Relaxed structures: P63/mmc Cr2AlC(0001) on Fd-3m HfMo2(110)

17 cells of Cr2AlC(0001) on 3 of HfMo2(110), with [5-4-10] along [001]; the film is strained by +3.1% and −0.5% in the plane and −1.1% along its normal. The learned potential PET-MAD placed the film on the substrate, for up to three pairs of terminations. DFT then relaxed up to 6 Å on each side of the interface, with the rest of the substrate held and the rest of the film rigid, and the same atoms of each slab alone.

The interface (34 Al, 34 C, 68 Cr, 30 Hf and 60 Mo atoms), relaxed in r2SCAN+rVV10:
226
Lattice="0 7.5353 0 -15.9847 0 0 0 0 38.4" pbc="T T F"
Mo -13.306 2.856 7.029
Mo -7.978 2.856 7.029
Mo -2.65 2.856 7.029
Mo -15.975 6.558 7.024
Mo -10.646 6.558 7.024
Mo -5.318 6.558 7.024
Mo -14.646 0.939 8.121
Mo -11.985 0.94 8.125
Mo -9.318 0.939 8.121
Mo -6.656 0.94 8.125
Mo -3.99 0.939 8.121
Mo -1.328 0.94 8.125
Hf -15.979 3.778 8.198
Hf -10.651 3.778 8.198
Hf -5.323 3.778 8.198
Hf -13.315 5.647 8.193
Hf -7.986 5.647 8.193
Hf -2.658 5.647 8.193
Mo -13.318 2.85 9.475
Mo -7.99 2.85 9.475
Mo -2.662 2.85 9.475
Mo -15.981 6.57 9.477
Mo -10.652 6.57 9.477
Mo -5.324 6.57 9.477
Hf -13.32 0.003 10.791
Hf -7.991 0.003 10.791
Hf -2.663 0.003 10.791
Hf -10.656 1.888 10.793
Hf -5.328 1.888 10.793
Hf 0 1.888 10.793
Mo -14.651 4.71 10.813
Mo -11.987 4.71 10.811
Mo -9.323 4.71 10.813
Mo -6.659 4.71 10.811
Mo -3.995 4.71 10.813
Mo -1.331 4.71 10.811
Mo -13.321 2.826 12.115
Mo -7.992 2.826 12.115
Mo -2.664 2.826 12.115
Mo -10.656 6.593 12.115
Mo -5.328 6.593 12.115
Mo 0 6.593 12.115
Mo -14.653 0.942 13.447
Mo -11.989 0.942 13.447
Mo -9.324 0.942 13.447
Mo -6.66 0.942 13.447
Mo -3.996 0.942 13.447
Mo -1.332 0.942 13.447
Hf -10.656 3.768 13.447
Hf -5.328 3.768 13.447
Hf 0 3.768 13.447
Hf -13.321 5.651 13.447
Hf -7.992 5.651 13.447
Hf -2.664 5.651 13.447
Mo -13.33 2.827 14.77
Mo -7.986 2.805 14.803
Mo -2.667 2.821 14.771
Mo -10.647 6.594 14.762
Mo -5.328 6.596 14.765
Mo -0.011 6.611 14.806
Hf -13.327 0.04 16.088
Hf -2.667 0.026 16.124
Hf -10.655 1.854 16.086
Hf -5.333 1.853 16.124
Hf -0.007 1.883 16.112
Mo -11.994 4.71 16.068
Mo -9.325 4.67 16.097
Mo -6.66 4.676 16.104
Mo -3.997 4.708 16.099
Mo -1.334 4.735 16.108
Mo -14.662 4.752 16.108
Hf -7.993 7.524 16.111
Mo -2.67 2.833 17.486
Mo -13.334 2.854 17.48
Mo -10.656 6.575 17.458
Mo -5.353 6.561 17.477
Mo -7.993 2.783 17.601
Mo -15.976 6.616 17.622
Hf -10.724 3.743 18.567
Hf -0.058 3.83 18.607
Hf -7.973 5.523 18.615
Hf -13.23 5.719 18.577
Mo -9.328 0.85 18.692
Mo -14.637 1.046 18.686
Mo -11.963 0.968 18.677
Hf -5.28 3.75 18.656
Hf -2.7 5.69 18.66
Mo -6.667 0.812 18.778
Mo -4.021 0.945 18.754
Mo -1.339 1.037 18.759
Cr -2.086 2.479 20.714
Cr -12.414 3.332 20.734
Cr -11.426 6.049 20.707
Cr -5.774 6.918 20.718
Cr -0.166 0.217 20.841
Cr -15.204 2.836 20.847
Cr -9.486 3.813 20.845
Cr -13.346 0.674 20.874
Cr -10.502 1.191 20.888
Cr -7.708 1.639 20.88
Cr -4.894 2.038 20.886
Cr -6.763 4.261 20.877
Cr -3.93 4.695 20.887
Cr -1.088 5.166 20.856
Cr -14.389 5.59 20.873
Cr -8.62 6.579 20.863
Cr -2.972 7.382 20.864
C -12.716 4.995 21.735
C -0.524 1.874 21.834
C -10.845 2.828 21.842
C -2.362 4.103 21.844
C -9.889 5.455 21.797
C -7.063 5.915 21.838
C -11.756 0.1 21.867
C -6.133 0.993 21.879
C -3.311 1.465 21.892
C -13.635 2.314 21.877
C -5.198 3.687 21.94
C -15.547 4.5 21.909
C -4.25 6.328 21.856
C -1.426 6.764 21.923
C -14.597 7.181 21.935
C -8.94 0.611 21.961
C -7.991 3.249 21.951
Cr -4.578 0.407 22.928
Cr -1.744 0.871 22.931
Cr -14.921 1.282 22.946
Cr -12.085 1.762 22.929
Cr -3.602 3.076 22.943
Cr -0.829 3.476 22.906
Cr -13.944 3.948 22.892
Cr -11.175 4.435 22.857
Cr -8.339 4.892 22.937
Cr -5.517 5.332 22.932
Cr -2.686 5.73 22.949
Cr -12.999 6.584 22.904
Cr -10.227 7.057 22.924
Cr -7.361 7.517 22.945
Cr -9.289 2.229 22.976
Cr -6.447 2.642 22.98
Cr -15.86 6.162 22.995
Al -0.205 0.262 25.017
Al -13.357 0.692 24.999
Al -10.549 1.143 25.016
Al -7.721 1.595 25.023
Al -4.885 2.028 25.02
Al -2.068 2.473 25.016
Al -15.234 2.921 25.002
Al -12.412 3.371 24.992
Al -9.62 3.836 25.006
Al -6.788 4.268 25.013
Al -3.965 4.696 25.014
Al -1.146 5.111 25.016
Al -14.276 5.564 25.01
Al -11.477 6.015 25.002
Al -8.659 6.476 25.015
Al -5.835 6.917 25.017
Al -3.018 7.352 25.012
Cr -4.57 0.417 27.076
Cr -1.749 0.861 27.076
Cr -14.913 1.304 27.076
Cr -12.092 1.747 27.076
Cr -9.271 2.19 27.076
Cr -6.45 2.634 27.076
Cr -3.63 3.077 27.076
Cr -0.809 3.52 27.076
Cr -13.973 3.963 27.076
Cr -11.152 4.407 27.076
Cr -8.331 4.85 27.076
Cr -5.51 5.293 27.076
Cr -2.689 5.737 27.076
Cr -15.853 6.18 27.076
Cr -13.032 6.623 27.076
Cr -10.212 7.066 27.076
Cr -7.391 7.51 27.076
C -11.773 0.125 28.144
C -8.952 0.568 28.144
C -6.131 1.012 28.144
C -3.31 1.455 28.144
C -0.489 1.898 28.144
C -13.653 2.341 28.144
C -10.832 2.784 28.144
C -8.012 3.228 28.144
C -5.191 3.671 28.144
C -2.37 4.114 28.144
C -15.534 4.558 28.144
C -12.713 5.001 28.144
C -9.892 5.444 28.144
C -7.071 5.887 28.144
C -4.25 6.33 28.144
C -1.43 6.774 28.144
C -14.594 7.217 28.144
Cr -0.17 0.274 29.187
Cr -13.334 0.718 29.187
Cr -10.513 1.161 29.187
Cr -7.692 1.604 29.187
Cr -4.871 2.047 29.187
Cr -2.05 2.49 29.187
Cr -15.214 2.934 29.187
Cr -12.393 3.377 29.187
Cr -9.572 3.82 29.187
Cr -6.752 4.263 29.187
Cr -3.931 4.707 29.187
Cr -1.11 5.15 29.187
Cr -14.274 5.593 29.187
Cr -11.453 6.036 29.187
Cr -8.632 6.48 29.187
Cr -5.811 6.923 29.187
Cr -2.991 7.366 29.187
Al -4.558 0.423 31.341
Al -1.737 0.867 31.341
Al -14.901 1.31 31.341
Al -12.08 1.753 31.341
Al -9.259 2.196 31.341
Al -6.438 2.639 31.341
Al -3.617 3.083 31.341
Al -0.797 3.526 31.341
Al -13.96 3.969 31.341
Al -11.14 4.412 31.341
Al -8.319 4.856 31.341
Al -5.498 5.299 31.341
Al -2.677 5.742 31.341
Al -15.841 6.185 31.341
Al -13.02 6.629 31.341
Al -10.199 7.072 31.341
Al -7.378 7.515 31.341

The strained slab of P63/mmc Cr2AlC(0001) alone (34 Al, 34 C and 68 Cr atoms), relaxed in r2SCAN+rVV10:
136
Lattice="0 7.5353 0 -15.9847 0 0 0 0 24" pbc="T T F"
Cr -0.181 0.26 6.781
Cr -13.346 0.703 6.78
Cr -10.525 1.147 6.78
Cr -7.704 1.59 6.781
Cr -4.883 2.033 6.781
Cr -2.062 2.477 6.781
Cr -15.227 2.92 6.781
Cr -12.405 3.363 6.78
Cr -9.584 3.806 6.781
Cr -6.764 4.25 6.781
Cr -3.943 4.693 6.78
Cr -1.121 5.136 6.781
Cr -14.286 5.579 6.781
Cr -11.465 6.023 6.78
Cr -8.644 6.466 6.781
Cr -5.824 6.909 6.781
Cr -3.003 7.353 6.781
C -11.784 0.113 7.768
C -8.963 0.556 7.768
C -6.142 1 7.768
C -3.321 1.443 7.769
C -0.5 1.886 7.768
C -13.664 2.329 7.768
C -10.843 2.772 7.768
C -8.023 3.216 7.769
C -5.202 3.659 7.768
C -2.381 4.102 7.768
C -15.544 4.545 7.769
C -12.724 4.989 7.768
C -9.903 5.432 7.768
C -7.082 5.875 7.768
C -4.262 6.318 7.768
C -1.441 6.762 7.767
C -14.604 7.205 7.768
Cr -4.578 0.413 8.845
Cr -1.757 0.856 8.845
Cr -14.921 1.299 8.845
Cr -12.1 1.743 8.845
Cr -9.28 2.186 8.845
Cr -6.458 2.629 8.845
Cr -3.638 3.073 8.845
Cr -0.817 3.515 8.845
Cr -13.98 3.959 8.845
Cr -11.16 4.402 8.845
Cr -8.339 4.846 8.845
Cr -5.518 5.288 8.845
Cr -2.697 5.732 8.845
Cr -15.862 6.175 8.845
Cr -13.04 6.618 8.845
Cr -10.22 7.061 8.845
Cr -7.399 7.505 8.845
Al -0.206 0.252 10.921
Al -13.37 0.695 10.921
Al -10.55 1.138 10.921
Al -7.729 1.582 10.921
Al -4.908 2.025 10.921
Al -2.087 2.468 10.921
Al -15.251 2.911 10.921
Al -12.43 3.355 10.921
Al -9.609 3.798 10.921
Al -6.788 4.241 10.921
Al -3.967 4.684 10.921
Al -1.147 5.128 10.921
Al -14.311 5.571 10.921
Al -11.49 6.014 10.921
Al -8.669 6.457 10.921
Al -5.848 6.901 10.921
Al -3.027 7.344 10.921
Cr -4.58 0.405 12.989
Cr -1.759 0.849 12.989
Cr -14.923 1.292 12.989
Cr -12.102 1.735 12.989
Cr -9.281 2.178 12.989
Cr -6.46 2.622 12.989
Cr -3.639 3.065 12.989
Cr -0.819 3.508 12.989
Cr -13.982 3.951 12.989
Cr -11.162 4.395 12.989
Cr -8.341 4.838 12.989
Cr -5.52 5.281 12.989
Cr -2.699 5.725 12.989
Cr -15.863 6.168 12.989
Cr -13.042 6.611 12.989
Cr -10.221 7.054 12.989
Cr -7.401 7.498 12.989
C -11.783 0.113 14.057
C -8.962 0.556 14.057
C -6.141 0.999 14.057
C -3.32 1.443 14.057
C -0.499 1.886 14.057
C -13.663 2.329 14.057
C -10.842 2.772 14.057
C -8.021 3.216 14.057
C -5.201 3.659 14.057
C -2.38 4.102 14.057
C -15.544 4.545 14.057
C -12.723 4.989 14.057
C -9.902 5.432 14.057
C -7.081 5.875 14.057
C -4.26 6.318 14.057
C -1.439 6.762 14.057
C -14.603 7.205 14.057
Cr -0.18 0.262 15.1
Cr -13.343 0.706 15.1
Cr -10.523 1.149 15.1
Cr -7.702 1.592 15.1
Cr -4.881 2.035 15.1
Cr -2.06 2.478 15.1
Cr -15.224 2.922 15.1
Cr -12.403 3.365 15.1
Cr -9.582 3.808 15.1
Cr -6.761 4.251 15.1
Cr -3.941 4.695 15.1
Cr -1.12 5.138 15.1
Cr -14.284 5.581 15.1
Cr -11.463 6.024 15.1
Cr -8.642 6.468 15.1
Cr -5.821 6.911 15.1
Cr -3 7.354 15.1
Al -4.567 0.411 17.254
Al -1.747 0.855 17.254
Al -14.911 1.298 17.254
Al -12.09 1.741 17.254
Al -9.269 2.184 17.254
Al -6.448 2.627 17.254
Al -3.627 3.071 17.254
Al -0.806 3.514 17.254
Al -13.97 3.957 17.254
Al -11.149 4.4 17.254
Al -8.329 4.844 17.254
Al -5.508 5.287 17.254
Al -2.687 5.73 17.254
Al -15.851 6.173 17.254
Al -13.03 6.617 17.254
Al -10.209 7.06 17.254
Al -7.388 7.503 17.254

The interface (34 Al, 34 C, 68 Cr, 30 Hf and 60 Mo atoms), relaxed in r2SCAN+rVV10:
226
Lattice="0 7.5353 0 -15.9847 0 0 0 0 38.4" pbc="T T F"
Mo -14.638 4.705 7.314
Mo -11.973 4.718 7.321
Mo -9.31 4.705 7.314
Mo -6.645 4.718 7.321
Mo -3.982 4.705 7.314
Mo -1.316 4.718 7.321
Hf -15.981 1.958 7.367
Hf -10.653 1.958 7.367
Hf -5.324 1.958 7.367
Hf -13.32 7.462 7.367
Hf -7.992 7.462 7.367
Hf -2.664 7.462 7.367
Mo -13.314 2.847 8.454
Mo -7.986 2.847 8.454
Mo -2.658 2.847 8.454
Mo -15.983 6.579 8.459
Mo -10.655 6.579 8.459
Mo -5.327 6.579 8.459
Mo -14.655 0.94 9.824
Mo -11.99 0.946 9.824
Mo -9.326 0.94 9.824
Mo -6.662 0.946 9.824
Mo -3.998 0.94 9.824
Mo -1.333 0.946 9.824
Hf -10.655 3.805 9.879
Hf -5.327 3.805 9.879
Hf 0.001 3.805 9.879
Hf -13.322 5.62 9.88
Hf -7.994 5.62 9.88
Hf -2.665 5.62 9.88
Mo -13.323 2.804 11.205
Mo -7.994 2.804 11.205
Mo -2.666 2.804 11.205
Mo -10.657 6.613 11.206
Mo -5.329 6.613 11.206
Mo -0.001 6.613 11.206
Hf -13.321 0 12.505
Hf -7.992 0 12.505
Hf -2.664 0 12.505
Hf -10.656 1.884 12.505
Hf -5.328 1.884 12.505
Hf 0 1.884 12.505
Mo -14.653 4.71 12.505
Mo -11.989 4.71 12.505
Mo -9.324 4.71 12.505
Mo -6.66 4.71 12.505
Mo -3.996 4.71 12.505
Mo -1.332 4.71 12.505
Mo -13.321 2.826 13.837
Mo -7.992 2.826 13.837
Mo -2.664 2.826 13.837
Mo -10.656 6.593 13.837
Mo -5.328 6.593 13.837
Mo 0 6.593 13.837
Mo -3.99 0.962 15.148
Mo -14.652 0.914 15.18
Mo -11.993 0.927 15.189
Mo -9.335 0.948 15.165
Mo -1.32 0.939 15.183
Mo -6.664 0.969 15.165
Hf -15.972 3.754 15.201
Hf -10.641 3.778 15.212
Hf -5.32 3.811 15.184
Hf -13.324 5.607 15.195
Hf -8.012 5.649 15.194
Hf -2.669 5.662 15.194
Mo -2.642 2.872 16.421
Mo -5.347 6.62 16.431
Mo -13.293 2.805 16.466
Mo -7.974 2.87 16.468
Mo -0.015 6.539 16.456
Mo -10.665 6.568 16.477
Hf -2.767 0.006 17.849
Hf -10.522 1.974 17.835
Hf -5.237 2.066 17.782
Hf -13.42 7.287 17.843
Hf -8.105 7.512 17.78
Hf -15.878 1.83 17.907
Mo -14.616 4.567 17.925
Mo -1.342 4.733 17.878
Mo -6.67 4.771 17.903
Mo -11.898 4.677 17.971
Mo -9.302 4.74 18.044
Mo -4.052 4.811 17.984
Mo -5.636 7.076 18.843
Mo -13.093 2.311 18.911
Mo -2.563 2.682 18.91
Mo -7.696 2.509 19.002
Mo -0.134 6.585 19.093
Mo -10.775 7.032 19.076
Cr -9.374 0.9 20.489
Cr -5.657 3.814 20.452
Cr -13.264 5.244 20.488
Cr -7.616 6.047 20.54
Cr -14.905 0.21 20.573
Cr -12.377 0.522 20.631
Cr -6.532 1.036 20.594
Cr -3.839 1.533 20.604
Cr -8.767 3.537 20.632
Cr -0.116 4.609 20.555
Cr -10.386 5.391 20.599
Cr -2.089 6.913 20.631
Cr -1.049 2.069 20.703
Cr -14.327 2.648 20.744
Cr -11.389 3.03 20.667
Cr -2.919 4.263 20.679
Cr -4.701 6.427 20.742
C -0.354 6.404 21.412
C -10.729 7.254 21.404
C -7.013 2.801 21.454
C -7.902 0.134 21.596
C -4.185 3.2 21.641
C -6.058 5.404 21.598
C -13.529 6.877 21.616
C -2.29 0.991 21.7
C -9.834 2.408 21.706
C -1.367 3.678 21.731
C -14.535 4.276 21.676
C -11.752 4.632 21.67
C -5.068 0.521 21.768
C -15.469 1.561 21.836
C -12.658 2.057 21.778
C -8.857 5.094 21.752
C -3.192 5.867 21.804
Cr -8.205 1.797 22.645
Cr -7.279 4.381 22.626
Cr -14.856 5.892 22.607
Cr -11.981 6.298 22.626
Cr -9.233 6.741 22.621
Cr -0.712 0.385 22.688
Cr -11.039 1.323 22.67
Cr -5.465 2.205 22.657
Cr -12.997 3.684 22.741
Cr -4.516 4.798 22.74
Cr -1.597 5.337 22.701
Cr -6.383 7.032 22.727
Cr -13.866 0.972 22.816
Cr -2.64 2.629 22.751
Cr -15.803 3.187 22.815
Cr -10.141 4.033 22.815
Cr -3.534 7.517 22.807
Al -12.295 0.307 24.8
Al -9.498 0.756 24.782
Al -6.707 1.179 24.779
Al -3.914 1.648 24.811
Al -1.069 2.056 24.805
Al -14.214 2.567 24.825
Al -11.412 2.961 24.801
Al -8.548 3.384 24.782
Al -5.782 3.827 24.797
Al -2.911 4.291 24.795
Al -0.093 4.792 24.815
Al -13.283 5.249 24.782
Al -10.478 5.674 24.792
Al -7.676 6.034 24.777
Al -4.836 6.472 24.809
Al -1.967 6.947 24.819
Al -15.16 7.399 24.806
Cr -3.547 0.022 26.863
Cr -0.727 0.465 26.863
Cr -13.89 0.908 26.863
Cr -11.07 1.351 26.863
Cr -8.249 1.795 26.863
Cr -5.428 2.238 26.863
Cr -2.607 2.681 26.863
Cr -15.771 3.124 26.863
Cr -12.95 3.568 26.863
Cr -10.129 4.011 26.863
Cr -7.309 4.454 26.863
Cr -4.488 4.897 26.863
Cr -1.667 5.341 26.863
Cr -14.831 5.784 26.863
Cr -12.01 6.227 26.863
Cr -9.189 6.67 26.863
Cr -6.368 7.114 26.863
C -7.929 0.172 27.931
C -5.109 0.616 27.931
C -2.288 1.059 27.931
C -15.451 1.502 27.931
C -12.631 1.945 27.931
C -9.81 2.389 27.931
C -6.989 2.832 27.931
C -4.168 3.275 27.931
C -1.347 3.718 27.931
C -14.511 4.162 27.931
C -11.69 4.605 27.931
C -8.87 5.048 27.931
C -6.049 5.491 27.931
C -3.228 5.935 27.931
C -0.407 6.378 27.931
C -13.571 6.821 27.931
C -10.75 7.264 27.931
Cr -12.311 0.322 28.974
Cr -9.49 0.765 28.974
Cr -6.669 1.208 28.974
Cr -3.849 1.651 28.974
Cr -1.028 2.095 28.974
Cr -14.192 2.538 28.974
Cr -11.371 2.981 28.974
Cr -8.55 3.424 28.974
Cr -5.729 3.868 28.974
Cr -2.908 4.311 28.974
Cr -0.087 4.754 28.974
Cr -13.251 5.197 28.974
Cr -10.431 5.641 28.974
Cr -7.61 6.084 28.974
Cr -4.789 6.527 28.974
Cr -1.968 6.97 28.974
Cr -15.132 7.414 28.974
Al -3.535 0.027 31.128
Al -0.714 0.471 31.128
Al -13.878 0.914 31.128
Al -11.057 1.357 31.128
Al -8.236 1.8 31.128
Al -5.416 2.244 31.128
Al -2.595 2.687 31.128
Al -15.759 3.13 31.128
Al -12.938 3.573 31.128
Al -10.117 4.017 31.128
Al -7.296 4.46 31.128
Al -4.475 4.903 31.128
Al -1.655 5.346 31.128
Al -14.819 5.79 31.128
Al -11.998 6.233 31.128
Al -9.177 6.676 31.128
Al -6.356 7.119 31.128

The interface (34 Al, 34 C, 68 Cr, 30 Hf and 60 Mo atoms), relaxed in r2SCAN+rVV10:
226
Lattice="0 7.5353 0 -15.9847 0 0 0 0 38.4" pbc="T T F"
Mo -13.319 2.74 6.902
Mo -7.99 2.74 6.902
Mo -2.662 2.74 6.902
Mo -14.686 0.85 7.928
Mo -11.944 0.853 7.925
Mo -9.358 0.85 7.928
Mo -6.616 0.853 7.925
Mo -4.03 0.85 7.928
Mo -1.287 0.853 7.925
Hf -10.656 3.635 7.993
Hf -5.327 3.635 7.993
Hf 0.001 3.635 7.993
Hf -13.317 5.571 7.987
Hf -7.988 5.571 7.987
Hf -2.66 5.571 7.987
Mo -15.979 6.586 9.099
Mo -10.651 6.586 9.099
Mo -5.322 6.586 9.099
Mo -13.32 2.809 9.3
Mo -7.992 2.809 9.3
Mo -2.663 2.809 9.3
Hf -13.32 0 10.54
Hf -7.991 0 10.54
Hf -2.663 0 10.54
Hf -10.658 1.858 10.58
Hf -5.329 1.858 10.58
Hf -0.001 1.858 10.58
Mo -14.668 4.734 10.553
Mo -11.973 4.734 10.553
Mo -9.34 4.734 10.553
Mo -6.644 4.734 10.553
Mo -4.012 4.734 10.553
Mo -1.316 4.734 10.553
Mo -13.321 2.843 11.896
Mo -7.993 2.843 11.896
Mo -2.665 2.843 11.896
Mo -10.659 6.585 11.896
Mo -5.331 6.585 11.896
Mo -0.002 6.585 11.896
Mo -14.653 0.942 13.207
Mo -11.989 0.942 13.207
Mo -9.324 0.942 13.207
Mo -6.66 0.942 13.207
Mo -3.996 0.942 13.207
Mo -1.332 0.942 13.207
Hf -10.656 3.768 13.207
Hf -5.328 3.768 13.207
Hf 0 3.768 13.207
Hf -13.321 5.651 13.207
Hf -7.992 5.651 13.207
Hf -2.664 5.651 13.207
Mo -13.326 2.842 14.51
Mo -7.992 2.838 14.511
Mo -2.662 2.822 14.531
Mo -5.318 6.593 14.549
Mo -0.003 6.601 14.541
Mo -10.655 6.614 14.565
Hf -13.316 0.035 15.894
Hf -7.982 0.017 15.878
Hf -5.314 1.84 15.894
Hf -10.67 1.874 15.889
Hf -0.001 1.854 15.881
Mo -4.004 4.729 15.887
Mo -1.331 4.744 15.871
Mo -14.654 4.779 15.86
Mo -11.977 4.779 15.872
Mo -9.332 4.775 15.884
Mo -6.644 4.756 15.852
Hf -2.65 7.52 15.91
Mo -7.988 2.803 17.027
Mo -2.644 2.786 17.077
Mo -13.331 2.853 17.064
Mo -15.982 6.628 17.287
Mo -5.293 6.614 17.304
Mo -10.648 6.667 17.335
Hf -15.981 3.812 18.437
Hf -10.742 3.83 18.49
Hf -5.341 3.762 18.508
Hf -2.633 5.648 18.523
Hf -13.337 5.841 18.486
Hf -7.874 5.845 18.468
Mo -3.927 0.837 18.632
Mo -9.404 0.946 18.608
Mo -1.261 0.888 18.641
Mo -14.671 0.951 18.591
Mo -6.562 0.967 18.56
Mo -11.986 0.976 18.658
Mo -8.135 3.172 19.336
Mo -13.453 3.312 19.463
Mo -2.637 3.083 19.559
Cr -5.941 6.196 20.839
Cr -7.844 0.839 20.919
Cr -11.625 5.225 20.901
Cr -0.301 7.06 20.86
Cr -13.463 7.509 20.948
Cr -10.652 0.398 21.003
Cr -4.973 1.367 20.959
Cr -15.384 2.156 20.963
Cr -1.241 4.503 21.002
Cr -14.536 4.892 20.967
Cr -8.829 5.63 20.966
Cr -3.111 6.731 20.997
Cr -2.163 1.469 21.084
Cr -12.334 2.411 21.096
Cr -9.752 2.978 21.114
Cr -6.807 3.544 21.107
Cr -4.154 4.071 21.068
C -6.265 0.261 21.92
C -2.497 3.329 21.918
C -12.889 4.192 21.883
C -13.79 1.553 22.031
C -15.693 3.799 22.032
C -10.071 4.64 22.039
C -7.203 5.185 21.983
C -4.414 5.678 22.01
C -1.576 6.088 22.035
C -14.747 6.496 21.993
C -11.912 6.849 21.983
C -9.082 7.29 21.972
C -0.586 1.087 22.071
C -8.123 2.446 22.076
C -5.293 2.934 22.123
C -3.499 0.707 22.153
C -10.897 1.906 22.226
Cr -14.094 3.201 23.029
Cr -13.183 5.824 23.016
Cr -7.518 6.765 23.019
Cr -15.029 0.535 23.076
Cr -9.331 1.336 23.124
Cr -6.582 1.854 23.082
Cr -3.734 2.369 23.101
Cr -0.967 2.774 23.05
Cr -11.355 3.665 23.091
Cr -8.464 4.096 23.104
Cr -5.646 4.63 23.128
Cr -2.833 5.003 23.058
Cr -0.015 5.461 23.092
Cr -10.357 6.261 23.056
Cr -4.775 7.226 23.077
Cr -1.846 0.085 23.184
Cr -12.231 0.893 23.153
Al -14.423 4.801 25.15
Al -10.655 0.35 25.177
Al -7.824 0.816 25.184
Al -5.021 1.285 25.176
Al -2.2 1.743 25.184
Al -15.379 2.165 25.154
Al -12.581 2.596 25.169
Al -9.739 3.039 25.168
Al -6.914 3.488 25.164
Al -4.084 3.951 25.172
Al -1.277 4.379 25.156
Al -11.627 5.26 25.16
Al -8.791 5.712 25.151
Al -5.995 6.175 25.175
Al -3.176 6.582 25.168
Al -0.311 7.028 25.18
Al -13.507 7.435 25.173
Cr -1.882 0.097 27.232
Cr -15.046 0.541 27.232
Cr -12.225 0.984 27.232
Cr -9.404 1.427 27.232
Cr -6.583 1.87 27.232
Cr -3.763 2.314 27.232
Cr -0.942 2.757 27.232
Cr -14.106 3.2 27.232
Cr -11.285 3.643 27.232
Cr -8.464 4.087 27.232
Cr -5.643 4.53 27.232
Cr -2.822 4.973 27.232
Cr -0.002 5.416 27.232
Cr -13.165 5.86 27.232
Cr -10.345 6.303 27.232
Cr -7.524 6.746 27.232
Cr -4.703 7.189 27.232
C -6.264 0.248 28.3
C -3.443 0.691 28.3
C -0.622 1.135 28.3
C -13.786 1.578 28.3
C -10.965 2.021 28.3
C -8.145 2.464 28.3
C -5.324 2.908 28.3
C -2.503 3.351 28.3
C -15.667 3.794 28.3
C -12.846 4.237 28.3
C -10.025 4.681 28.3
C -7.204 5.124 28.3
C -4.383 5.567 28.3
C -1.563 6.01 28.3
C -14.726 6.454 28.3
C -11.906 6.897 28.3
C -9.085 7.34 28.3
Cr -10.646 0.397 29.343
Cr -7.825 0.841 29.343
Cr -5.004 1.284 29.343
Cr -2.183 1.727 29.343
Cr -15.347 2.17 29.343
Cr -12.526 2.614 29.343
Cr -9.706 3.057 29.343
Cr -6.885 3.5 29.343
Cr -4.064 3.943 29.343
Cr -1.243 4.387 29.343
Cr -14.407 4.83 29.343
Cr -11.586 5.273 29.343
Cr -8.765 5.716 29.343
Cr -5.944 6.16 29.343
Cr -3.124 6.603 29.343
Cr -0.303 7.046 29.343
Cr -13.467 7.489 29.343
Al -1.87 0.103 31.497
Al -15.034 0.546 31.497
Al -12.213 0.99 31.497
Al -9.392 1.433 31.497
Al -6.571 1.876 31.497
Al -3.75 2.319 31.497
Al -0.93 2.763 31.497
Al -14.094 3.206 31.497
Al -11.273 3.649 31.497
Al -8.452 4.092 31.497
Al -5.631 4.536 31.497
Al -2.81 4.979 31.497
Al -15.974 5.422 31.497
Al -13.153 5.865 31.497
Al -10.332 6.309 31.497
Al -7.511 6.752 31.497
Al -4.691 7.195 31.497
